Relaxed surfaces of Ag2ZnTiSe4 (I-42m)

Miller indices refer to the conventional cell with roughly a = 5.6 Å, c = 12.5 Å. A slab's termination, or an adsorbate's site, needn't be the most stable one. Unless it was free, the lattice is the bulk crystal's, which may come from another functional.

A (001) slab (6 Ag, 12 Se, 3 Ti and 3 Zn atoms), relaxed in r2SCAN:
24
Lattice="5.7431 0 0 0 5.7431 0 0 0 32.9377" pbc="T T F"
Se 4.089 1.092 8.981
Se 1.654 4.652 8.981
Ag 0 2.872 9.258
Zn 2.872 2.872 10.303
Ti 0 0 10.385
Se 1.382 1.457 11.747
Se 4.361 4.286 11.747
Ag 2.872 0 13.369
Ag 0 2.872 13.491
Se 4.261 1.442 15.111
Se 1.482 4.301 15.111
Zn 0 0 16.469
Ti 2.872 2.872 16.469
Se 1.482 1.442 17.827
Se 4.261 4.301 17.827
Ag 0 2.872 19.446
Ag 2.872 0 19.568
Se 4.361 1.457 21.191
Se 1.382 4.286 21.191
Ti 0 0 22.553
Zn 2.872 2.872 22.635
Ag 0 2.872 23.679
Se 1.654 1.092 23.956
Se 4.089 4.652 23.956

A (001) slab (6 Ag, 12 Se, 3 Ti and 3 Zn atoms), relaxed in r2SCAN with the first 12 atoms held:
24
Lattice="5.7431 0 0 0 5.7431 0 0 0 31.2554" pbc="T T F"
Ag 2.872 0 11.747
Ag 0 2.872 11.747
Se 4.334 1.409 13.429
Se 1.409 4.334 13.429
Ti 0 0 14.787
Zn 2.872 2.872 14.787
Se 1.409 1.409 16.144
Se 4.334 4.334 16.144
Ag 2.872 0 17.826
Ag 0 2.872 17.826
Se 4.281 1.463 19.508
Se 1.463 4.281 19.508
Se 4.24 1.503 7.415
Se 1.503 4.24 7.415
Zn 0 0 8.619
Ti 2.872 2.872 8.769
Se 1.433 1.433 10.132
Se 4.311 4.311 10.132
Zn 0 0 20.831
Ti 2.872 2.872 20.84
Se 1.457 1.457 22.256
Se 4.286 4.286 22.256
Ag 2.872 0 23.763
Ag 0 2.872 23.763

A (105) slab (10 Ag, 20 Se, 5 Ti and 5 Zn atoms), relaxed in r2SCAN with the first 17 atoms held:
40
Lattice="5.7431 0 0 -2.8716 15.5918 0 0 0 27.1565" pbc="T T F"
Zn 0 15.318 11.269
Se 1.463 10.847 11.688
Ag 0 6.2 11.828
Se 1.409 1.602 11.948
Ti 2.872 12.674 12.388
Se -1.463 8.153 12.828
Ag 2.872 3.555 12.948
Se 1.463 14.5 13.089
Zn 0 10.029 13.508
Se 1.463 5.558 13.927
Ag 0 0.911 14.068
Se -1.463 11.905 14.188
Ti 2.872 7.385 14.628
Se 4.281 2.865 15.068
Ag 0 13.859 15.187
Se 1.463 9.212 15.328
Zn 0 4.741 15.747
Se 0.735 3.324 8.238
Ag 2.702 2.238 9.293
Se 4.393 0.41 9.425
Se 0.972 7.088 9.486
Zn 1.988 5.029 9.572
Ti -0.22 2.383 10.227
Se -1.934 13.839 10.47
Ag -0.309 12.079 10.619
Se 4.107 4.298 10.776
Ag 2.338 8.18 11.233
Se 1.297 0.137 16.27
Ag 2.924 11.081 16.391
Se 4.143 6.511 16.453
Ti 2.769 2.044 16.831
Ag -0.785 8.927 16.775
Se 1.375 13.127 17.28
Se 1.677 4.067 17.504
Ag -0.101 2.337 17.734
Ti -1.052 13.042 17.835
Zn 2.451 15.081 18.287
Se -1.271 10.791 18.47
Se 3.736 1.234 18.897
Se -1.565 14.225 19.769
